Relaxed structures from a DFT study of P on N's site at the threading mixed (a+c) dislocation in GaN (P63mc)

They can include metastable forms and reference structures, such as a clean host or a free molecule. Learned potentials proposed many of the starting structures, and made any amorphous part.

The defect in the dipole's cell (Ga336N335P), relaxed in r2SCAN:
672
Lattice="19.2073 -19.3712 2.4399 18.9034 19.3712 -3.2153 0 0 10.3674" pbc="T T T"
N 16.952 11.999 -1.871
N 21.709 9.216 -1.774
N 20.168 11.986 -1.759
N 23.337 11.994 -1.792
N 15.476 14.851 -1.822
N 18.726 14.771 -1.663
Ga 13.678 10.166 -1.554
N 21.921 14.762 -1.638
Ga 28.065 7.431 -1.498
N 17.449 17.577 -1.451
Ga 26.454 10.159 -1.369
N 20.628 17.535 -1.435
Ga 16.892 10.121 -1.278
Ga 15.337 12.951 -1.324
Ga 24.918 7.422 -1.193
Ga 23.301 10.157 -1.177
Ga 24.939 12.914 -1.184
Ga 26.623 4.703 -1.126
Ga 18.544 7.353 -1.14
Ga 21.757 7.389 -1.082
Ga 20.114 10.134 -1.149
Ga 18.573 12.9 -1.132
Ga 21.775 12.906 -1.09
Ga 17.155 15.702 -1.007
Ga 20.327 4.615 -0.91
Ga 23.5 4.647 -0.935
Ga 20.36 15.671 -0.941
Ga 28.583 2.106 -0.794
Ga 32.182 1.273 -0.709
Ga 25.448 1.907 -0.692
Ga 19.085 18.452 -0.718
Ga 35.334 0.967 -0.647
Ga 19.137 1.824 -0.619
Ga 22.293 1.865 -0.628
N 32.627 4.721 -0.366
Ga 21.058 -0.928 -0.29
Ga 24.217 -0.894 -0.317
Ga 27.357 -0.813 -0.344
N 7.085 4.64 -0.28
Ga 12.849 0.537 -0.122
Ga 34.243 3.794 -0.145
N 10.356 4.574 -0.11
N 8.865 7.394 -0.062
Ga 26.211 -3.64 0.024
Ga 9.882 0.84 0.033
Ga 3.569 0.916 0.049
Ga 6.733 0.91 0.039
N 31.314 -4.388 0.111
N 10.525 10.205 0.098
Ga 29.484 -3.562 0.231
N 12.119 7.324 0.22
Ga 16.796 -3.795 0.322
Ga 5.451 3.693 0.263
Ga 8.657 3.662 0.333
P 29.708 4.599 0.328
N 13.718 4.407 0.407
N 27.993 7.471 0.447
N 13.721 10.181 0.418
Ga 7.214 6.467 0.455
Ga 11.928 3.573 0.56
Ga 10.43 6.411 0.641
N 15.326 7.286 0.591
N 26.402 10.187 0.575
N 15.373 12.972 0.643
Ga 31.274 -6.29 0.72
N 12.202 -4.767 0.728
N 16.914 10.126 0.688
Ga 15.403 -6.579 0.838
N 26.528 4.658 0.828
N 18.561 7.334 0.823
N 24.897 7.411 0.753
N 20.113 10.136 0.808
N 23.279 10.165 0.773
N 18.572 12.918 0.828
N 24.892 12.947 0.764
N 10.643 -7.433 0.888
Ga 31.549 3.582 0.932
N 17.119 4.507 0.929
N 21.756 7.377 0.872
Ga 12.082 9.204 0.865
N 21.749 12.927 0.863
N 33.478 -1.634 0.979
N 20.343 4.584 1.05
N 23.481 4.622 1.015
Ga 13.673 6.289 1.019
Ga 29.668 6.718 0.957
N 17.133 15.727 0.953
N 20.324 15.703 1.015
Ga 13.852 -9.26 1.079
Ga 28.015 9.284 1.064
Ga 13.695 12.055 1.067
N 7.55 -7.388 1.238
Ga 13.845 -4.061 1.188
Ga 33.118 -3.541 1.223
N 32.097 1.625 1.214
N 28.549 1.876 1.178
Ga 15.275 9.175 1.187
N 19.046 18.492 1.235
Ga 12.277 -6.581 1.338
N 9.223 -4.664 1.268
N 35.322 1.039 1.321
N 19.161 1.782 1.34
N 22.316 1.831 1.331
N 25.461 1.855 1.272
Ga 26.512 6.513 1.317
Ga 24.881 9.245 1.345
Ga 16.932 11.983 1.346
N 30.311 -0.575 1.392
N 16.007 1.638 1.355
Ga 16.948 6.402 1.405
Ga 18.508 9.202 1.403
Ga 23.34 11.991 1.441
Ga 15.449 14.802 1.389
Ga 10.697 -9.237 1.508
N 6.158 -4.608 1.495
Ga 28.021 3.681 1.526
Ga 23.368 6.481 1.523
Ga 21.715 9.226 1.456
Ga 20.157 11.977 1.467
N 11.201 -1.984 1.566
N 24.242 -0.939 1.64
N 27.366 -0.92 1.612
Ga 15.595 3.511 1.587
Ga 20.185 6.453 1.551
Ga 18.703 14.744 1.558
Ga 21.903 14.745 1.591
N 8.057 -1.85 1.684
N 14.765 -1.363 1.708
N 17.906 -1.055 1.726
N 21.082 -0.969 1.667
Ga 35.146 -0.847 1.736
Ga 18.796 3.653 1.747
Ga 25.069 3.719 1.686
Ga 9.163 -6.503 1.782
N 4.895 -1.833 1.758
N 12.831 0.567 1.807
Ga 21.967 3.696 1.775
N 34.15 3.891 1.817
Ga 17.437 17.533 1.775
Ga 20.604 17.511 1.792
Ga 10.829 -3.822 1.851
N 23.035 -3.721 1.949
Ga 32.088 -0.681 1.887
N 19.878 -3.751 2.025
N 26.238 -3.705 1.987
N 3.591 0.941 2.004
N 6.756 0.938 1.994
N 9.896 0.882 1.984
Ga 27.074 0.944 2.006
Ga 30.228 1.323 2.003
N 23.081 -14.726 2.123
Ga 7.765 -3.709 2.134
Ga 17.665 0.831 2.107
Ga 20.794 0.906 2.083
Ga 23.94 0.935 2.053
Ga 33.841 2.048 2.132
N 19.924 -14.72 2.189
N 21.627 -6.49 2.192
N 24.817 -6.473 2.173
N 29.512 -3.58 2.179
N 5.474 3.718 2.221
N 21.638 -11.981 2.271
N 24.833 -11.971 2.253
N 23.273 -9.23 2.263
N 26.49 -9.204 2.321
N 28.059 -6.411 2.323
N 16.776 -3.876 2.258
Ga 4.629 -3.693 2.252
Ga 14.651 0.577 2.253
N 8.688 3.697 2.295
N 16.843 -14.645 2.376
N 18.486 -11.962 2.434
N 20.1 -9.245 2.362
N 18.478 -6.536 2.377
Ga 19.555 -1.886 2.444
Ga 22.712 -1.85 2.389
Ga 25.866 -1.833 2.387
Ga 29.032 -1.704 2.354
Ga 12.881 -1.406 2.41
Ga 9.705 -1.004 2.387
N 7.236 6.486 2.414
Ga 19.61 -18.456 2.519
Ga 16.394 -2.031 2.536
Ga 3.347 -0.925 2.486
Ga 6.52 -0.932 2.451
N 11.961 3.595 2.519
N 16.942 -9.252 2.625
N 10.466 6.429 2.607
Ga 21.491 -15.686 2.723
N 31.341 -6.295 2.698
Ga 21.492 -4.627 2.694
Ga 24.664 -4.603 2.672
Ga 11.563 1.698 2.717
Ga 2.042 1.846 2.731
Ga 5.212 1.849 2.71
Ga 8.385 1.816 2.726
Ga 18.37 -15.679 2.836
N 15.336 -11.941 2.772
Ga 23.237 -7.379 2.847
N 15.348 -6.544 2.776
Ga 27.925 -4.513 2.796
N 31.153 3.765 2.811
N 12.118 9.197 2.838
Ga 20.07 -12.917 2.942
Ga 23.228 -12.909 2.853
Ga 21.7 -10.155 2.94
Ga 24.877 -10.13 2.913
Ga 26.443 -7.336 2.902
Ga 18.391 -4.682 2.862
Ga 7.103 4.612 2.942
Ga 32.695 4.801 2.939
N 29.549 6.599 2.884
Ga 28.087 -10.116 3.036
N 13.807 -9.212 3.016
Ga 20.091 -7.41 2.955
N 13.727 -3.771 3.005
N 13.734 6.298 2.996
N 27.963 9.263 3.004
N 13.718 12.066 3.041
Ga 18.557 -10.158 3.122
Ga 29.679 -7.277 3.137
Ga 10.361 4.53 3.102
Ga 16.948 -12.876 3.183
N 12.238 -11.843 3.201
Ga 16.971 -7.436 3.239
N 33.112 -3.523 3.179
Ga 8.853 7.377 3.154
N 15.306 9.173 3.159
N 12.216 -6.52 3.278
Ga 15.321 -4.708 3.333
N 26.446 6.487 3.26
N 24.85 9.233 3.292
Ga 10.49 10.192 3.31
N 16.953 11.995 3.312
N 10.641 -9.199 3.449
Ga 31.364 -4.432 3.351
N 28.074 3.72 3.418
N 16.975 6.381 3.371
Ga 12.08 7.298 3.43
N 18.522 9.196 3.365
N 21.708 9.215 3.41
N 20.169 11.984 3.424
N 23.336 11.995 3.391
N 15.478 14.841 3.361
Ga 15.415 -10.146 3.453
N 15.534 3.521 3.525
Ga 29.683 4.767 3.49
N 20.175 6.428 3.508
N 23.334 6.447 3.475
N 18.728 14.766 3.52
N 21.922 14.761 3.546
Ga 13.81 -12.864 3.583
N 25.045 3.671 3.632
Ga 13.754 4.418 3.643
Ga 13.677 10.164 3.63
Ga 13.85 -7.425 3.676
N 9.102 -6.46 3.725
N 35.117 -0.813 3.683
N 18.758 3.622 3.706
N 21.931 3.653 3.728
Ga 28.026 7.473 3.691
N 20.631 17.533 3.748
N 17.457 17.565 3.732
N 10.733 -3.736 3.786
N 32.098 -0.553 3.781
Ga 15.293 7.291 3.802
Ga 26.447 10.172 3.818
Ga 12.293 -10.072 3.876
N 30.239 1.28 3.931
Ga 16.892 10.119 3.906
Ga 15.338 12.946 3.859
Ga 12.35 -4.721 3.974
N 20.743 0.858 4.036
N 23.889 0.886 4.008
N 27.052 0.94 3.956
Ga 18.544 7.352 4.044
Ga 24.911 7.425 3.987
Ga 20.114 10.133 4.035
Ga 23.299 10.159 4.006
Ga 24.936 12.918 4
Ga 10.709 -7.409 4.132
N 7.698 -3.658 4.08
N 17.617 0.789 4.057
N 33.835 2.095 4.07
Ga 17.076 4.557 4.142
Ga 26.584 4.724 4.069
Ga 21.754 7.389 4.101
Ga 18.574 12.897 4.052
Ga 21.774 12.906 4.093
N 4.577 -3.653 4.204
Ga 33.48 -1.716 4.211
N 14.614 0.55 4.186
Ga 17.156 15.695 4.175
Ga 20.36 15.67 4.242
N 22.662 -1.899 4.343
N 25.824 -1.87 4.34
N 28.968 -1.785 4.305
N 12.824 -1.327 4.346
N 9.646 -0.951 4.346
Ga 20.324 4.615 4.276
Ga 23.493 4.647 4.255
N 19.504 -1.939 4.398
N 3.298 -0.884 4.44
N 6.462 -0.885 4.406
Ga 28.567 2.053 4.387
N 19.62 -18.42 4.476
Ga 7.574 -7.384 4.478
Ga 9.253 -4.689 4.512
N 16.39 -2.11 4.486
Ga 35.333 0.979 4.545
Ga 32.16 1.306 4.526
Ga 25.438 1.905 4.498
Ga 19.087 18.449 4.464
N 21.444 -4.666 4.646
N 24.639 -4.631 4.631
Ga 15.984 1.713 4.578
Ga 19.135 1.824 4.565
Ga 22.289 1.864 4.559
N 21.5 -15.663 4.677
Ga 6.151 -4.623 4.731
Ga 30.305 -0.538 4.693
N 11.499 1.783 4.675
N 1.998 1.887 4.684
N 5.169 1.889 4.665
N 8.345 1.865 4.683
N 18.351 -15.641 4.786
N 23.238 -12.893 4.808
N 23.22 -7.392 4.802
N 18.316 -4.735 4.806
N 27.918 -4.56 4.766
Ga 11.148 -2.071 4.8
N 20.063 -12.901 4.891
N 21.687 -10.152 4.891
N 24.884 -10.126 4.871
N 20.049 -7.427 4.902
N 26.448 -7.35 4.865
Ga 8.026 -1.883 4.91
Ga 14.735 -1.282 4.945
Ga 17.884 -0.994 4.948
Ga 21.057 -0.928 4.894
Ga 24.214 -0.898 4.867
Ga 27.35 -0.83 4.855
N 7.083 4.64 4.904
N 32.67 4.883 4.857
N 28.112 -10.115 5.002
Ga 4.867 -1.855 4.986
N 16.922 -12.849 5.125
N 18.525 -10.154 5.067
N 29.717 -7.292 5.11
Ga 12.848 0.537 5.061
Ga 34.198 3.797 5.075
N 10.355 4.574 5.073
N 8.864 7.395 5.121
Ga 18.085 -17.5 5.238
N 16.907 -7.456 5.181
Ga 23.01 -3.684 5.177
Ga 26.21 -3.648 5.211
Ga 9.881 0.84 5.217
Ga 3.568 0.917 5.232
Ga 6.732 0.91 5.223
N 15.204 -4.8 5.27
N 31.314 -4.396 5.297
Ga 19.865 -3.709 5.257
N 10.525 10.206 5.282
Ga 19.962 -14.754 5.426
Ga 23.111 -14.753 5.353
N 15.369 -10.131 5.393
Ga 21.627 -6.463 5.425
Ga 24.801 -6.441 5.401
Ga 29.488 -3.568 5.424
Ga 5.449 3.694 5.447
N 29.535 4.837 5.445
N 12.119 7.324 5.404
N 13.774 -12.782 5.528
Ga 21.667 -11.992 5.505
Ga 24.842 -11.98 5.479
Ga 23.279 -9.219 5.493
Ga 26.476 -9.197 5.543
Ga 28.022 -6.388 5.543
Ga 16.797 -3.793 5.505
Ga 8.656 3.662 5.516
Ga 16.87 -14.694 5.628
Ga 20.126 -9.236 5.6
N 13.77 -7.46 5.616
Ga 18.502 -6.503 5.617
N 13.716 4.408 5.59
Ga 7.213 6.467 5.638
N 27.963 7.493 5.623
N 13.721 10.181 5.602
Ga 18.537 -11.979 5.675
Ga 11.927 3.573 5.744
N 12.21 -10.108 5.818
Ga 31.213 4.141 5.774
Ga 10.43 6.412 5.825
N 15.326 7.285 5.775
N 26.402 10.192 5.763
N 15.374 12.969 5.827
Ga 16.996 -9.251 5.865
Ga 31.275 -6.295 5.905
N 12.203 -4.762 5.912
N 24.887 7.421 5.935
N 16.915 10.125 5.872
N 24.891 12.949 5.949
Ga 15.415 -11.94 5.992
Ga 15.405 -6.575 6.022
N 26.561 4.706 5.996
Ga 29.609 6.645 6.04
N 18.561 7.333 6.007
Ga 12.082 9.205 6.049
N 20.113 10.136 5.992
N 23.276 10.169 5.957
N 18.572 12.916 6.012
N 21.749 12.928 6.047
N 10.642 -7.424 6.072
N 17.122 4.507 6.113
N 21.756 7.376 6.056
N 17.134 15.723 6.136
N 33.483 -1.663 6.162
N 20.354 4.583 6.235
N 23.51 4.623 6.204
Ga 13.672 6.289 6.202
N 20.324 15.702 6.199
Ga 13.854 -9.249 6.264
N 28.642 2.004 6.32
Ga 28.017 9.287 6.258
Ga 13.694 12.056 6.251
N 7.547 -7.38 6.421
Ga 13.846 -4.055 6.372
Ga 33.125 -3.541 6.413
Ga 15.275 9.175 6.371
N 19.044 18.489 6.418
Ga 12.295 -11.897 6.476
Ga 12.277 -6.574 6.522
N 9.223 -4.661 6.452
N 35.369 1.018 6.499
N 32.246 1.311 6.472
N 16.009 1.637 6.539
N 19.166 1.781 6.524
N 22.328 1.833 6.515
N 25.489 1.875 6.453
Ga 28.167 3.837 6.53
Ga 26.501 6.544 6.512
Ga 24.877 9.252 6.529
Ga 16.933 11.982 6.529
N 30.293 -0.547 6.603
Ga 16.949 6.401 6.589
Ga 18.508 9.201 6.587
Ga 21.715 9.227 6.64
Ga 23.339 11.993 6.625
Ga 15.451 14.797 6.572
Ga 10.691 -9.228 6.688
N 6.157 -4.605 6.679
N 11.201 -1.982 6.75
Ga 20.186 6.453 6.735
Ga 23.368 6.482 6.708
Ga 20.157 11.977 6.651
Ga 18.704 14.742 6.741
N 24.244 -0.928 6.821
N 27.373 -0.858 6.8
Ga 15.602 3.51 6.773
Ga 21.903 14.745 6.775
N 4.896 -1.832 6.941
N 8.057 -1.848 6.867
N 14.765 -1.364 6.891
N 17.907 -1.056 6.91
N 21.084 -0.966 6.851
Ga 35.147 -0.861 6.91
Ga 18.804 3.653 6.931
Ga 25.126 3.734 6.874
Ga 9.162 -6.499 6.966
Ga 10.828 -3.82 7.035
Ga 32.109 -0.583 7.033
N 12.832 0.568 6.99
Ga 21.988 3.698 6.957
N 34.172 3.849 7.006
Ga 17.433 17.529 6.955
Ga 20.603 17.51 6.975
N 23.037 -3.714 7.133
N 18.045 -17.456 7.19
N 19.88 -3.748 7.208
N 26.244 -3.68 7.171
N 3.596 0.941 7.187
N 6.758 0.939 7.177
N 9.897 0.883 7.168
Ga 23.966 0.949 7.233
Ga 27.157 1.038 7.172
Ga 30.372 1.528 7.178
N 23.077 -14.725 7.307
Ga 7.764 -3.707 7.318
Ga 17.668 0.831 7.291
Ga 20.803 0.91 7.267
Ga 33.858 2.001 7.281
N 19.914 -14.718 7.374
N 24.833 -11.97 7.437
N 23.275 -9.227 7.447
N 21.629 -6.487 7.376
N 24.82 -6.464 7.358
N 16.776 -3.876 7.442
Ga 4.628 -3.691 7.436
N 29.514 -3.572 7.37
Ga 14.653 0.577 7.436
N 5.475 3.718 7.404
N 21.638 -11.979 7.455
N 20.102 -9.243 7.546
N 26.49 -9.201 7.505
N 28.059 -6.405 7.507
Ga 29.046 -1.675 7.524
N 8.689 3.698 7.479
N 16.809 -14.647 7.569
N 18.489 -11.96 7.619
N 18.483 -6.53 7.56
Ga 19.557 -1.883 7.627
Ga 22.717 -1.842 7.572
Ga 25.88 -1.795 7.564
Ga 12.88 -1.403 7.594
Ga 9.705 -1.003 7.571
Ga 6.52 -0.931 7.634
N 31.102 3.698 7.57
N 7.236 6.487 7.598
Ga 19.607 -18.452 7.703
Ga 16.394 -2.031 7.72
Ga 3.348 -0.925 7.669
N 11.962 3.596 7.703
N 16.953 -9.238 7.807
N 10.466 6.43 7.791
Ga 21.485 -15.685 7.907
N 15.362 -11.898 7.938
N 31.341 -6.293 7.883
Ga 21.495 -4.623 7.877
Ga 24.67 -4.588 7.853
Ga 11.564 1.699 7.901
Ga 2.048 1.846 7.914
Ga 5.214 1.849 7.894
Ga 8.386 1.817 7.91
Ga 18.353 -15.673 8.019
Ga 23.228 -12.909 8.037
Ga 23.24 -7.374 8.031
N 15.348 -6.547 7.96
Ga 18.393 -4.678 8.046
Ga 27.927 -4.503 7.978
N 29.559 6.554 7.965
N 12.118 9.198 8.021
Ga 20.07 -12.917 8.127
Ga 21.702 -10.154 8.124
Ga 24.878 -10.128 8.097
Ga 20.093 -7.407 8.138
Ga 26.444 -7.332 8.085
Ga 7.104 4.613 8.126
Ga 32.677 4.645 8.066
Ga 28.087 -10.115 8.22
N 13.799 -9.22 8.203
N 13.727 -3.772 8.191
N 13.734 6.298 8.18
N 27.975 9.237 8.199
N 13.717 12.069 8.225
Ga 18.56 -10.156 8.306
Ga 29.679 -7.275 8.32
Ga 10.361 4.531 8.286
Ga 8.853 7.378 8.338
N 15.306 9.174 8.343
Ga 16.948 -12.872 8.363
N 12.235 -11.864 8.408
Ga 16.976 -7.426 8.425
N 33.116 -3.532 8.371
N 12.215 -6.519 8.461
Ga 15.321 -4.71 8.517
Ga 31.355 -4.424 8.527
N 28.066 3.73 8.462
Ga 29.748 4.706 8.49
N 26.455 6.486 8.458
N 18.522 9.198 8.549
N 24.852 9.231 8.476
Ga 10.49 10.193 8.493
Ga 15.43 -10.118 8.64
N 10.635 -9.197 8.63
N 16.976 6.382 8.555
Ga 12.08 7.299 8.613
N 15.535 3.521 8.709
N 20.177 6.429 8.692
N 23.337 6.449 8.659
Ga 13.873 -12.741 8.831
N 25.057 3.676 8.818
Ga 13.755 4.418 8.826
Ga 13.846 -7.428 8.86
N 9.102 -6.458 8.909
N 35.11 -0.826 8.863
N 18.76 3.622 8.889
N 21.936 3.654 8.91
N 10.733 -3.736 8.97
N 32.083 -0.572 8.977
Ga 15.293 7.292 8.985
Ga 12.274 -10.078 9.067
N 27.076 0.974 9.129
N 30.258 1.33 9.107
Ga 12.35 -4.721 9.158
N 17.618 0.789 9.24
N 20.746 0.858 9.219
N 23.895 0.89 9.189
N 33.852 2.076 9.234
Ga 10.708 -7.408 9.316
N 7.698 -3.658 9.264
Ga 17.078 4.557 9.326
N 4.577 -3.653 9.388
Ga 33.466 -1.731 9.371
N 14.615 0.55 9.369
N 22.664 -1.896 9.526
N 25.829 -1.854 9.518
N 28.966 -1.771 9.484
N 12.824 -1.326 9.529
N 9.646 -0.951 9.53
N 19.504 -1.939 9.582
N 3.297 -0.884 9.624
N 6.462 -0.885 9.59
N 19.634 -18.424 9.659
Ga 7.574 -7.38 9.663
Ga 9.253 -4.688 9.696
N 16.39 -2.111 9.67
N 21.444 -4.666 9.829
N 24.642 -4.625 9.813
Ga 30.308 -0.519 9.817
Ga 15.985 1.712 9.762
N 5.169 1.889 9.849
N 21.504 -15.663 9.859
Ga 6.151 -4.621 9.915
N 27.918 -4.555 9.948
N 11.5 1.783 9.859
N 1.999 1.885 9.868
N 8.345 1.865 9.866
N 18.361 -15.647 9.967
N 23.237 -12.892 9.991
N 23.22 -7.39 9.985
N 26.448 -7.347 10.048
N 18.315 -4.739 9.991
Ga 11.148 -2.071 9.983
N 20.061 -12.901 10.076
N 21.686 -10.152 10.075
N 24.883 -10.125 10.054
N 20.047 -7.429 10.085
Ga 8.025 -1.883 10.094
Ga 14.735 -1.283 10.129
Ga 17.884 -0.995 10.132
N 28.112 -10.114 10.186
Ga 4.867 -1.855 10.17
N 16.914 -12.858 10.305
N 18.522 -10.159 10.25
N 29.717 -7.289 10.294
Ga 18.099 -17.507 10.421
N 16.903 -7.467 10.367
Ga 19.864 -3.711 10.441
Ga 23.01 -3.682 10.359
Ga 23.113 -14.753 10.536
N 15.204 -4.805 10.454
Ga 19.966 -14.756 10.608
N 15.362 -10.161 10.582
Ga 21.625 -6.464 10.609
Ga 24.801 -6.437 10.584
Ga 21.665 -11.991 10.688
Ga 24.842 -11.98 10.663
Ga 23.278 -9.218 10.677
Ga 26.476 -9.196 10.727
Ga 28.022 -6.385 10.725
Ga 16.877 -14.706 10.803
N 13.769 -12.857 10.759
Ga 20.123 -9.238 10.783
N 13.77 -7.468 10.799
Ga 18.499 -6.508 10.802
Ga 18.53 -11.985 10.857
N 12.211 -10.123 11.002
Ga 16.988 -9.265 11.052
Ga 15.406 -11.975 11.204
Ga 12.278 -11.925 11.636
N 18.048 -17.462 12.377
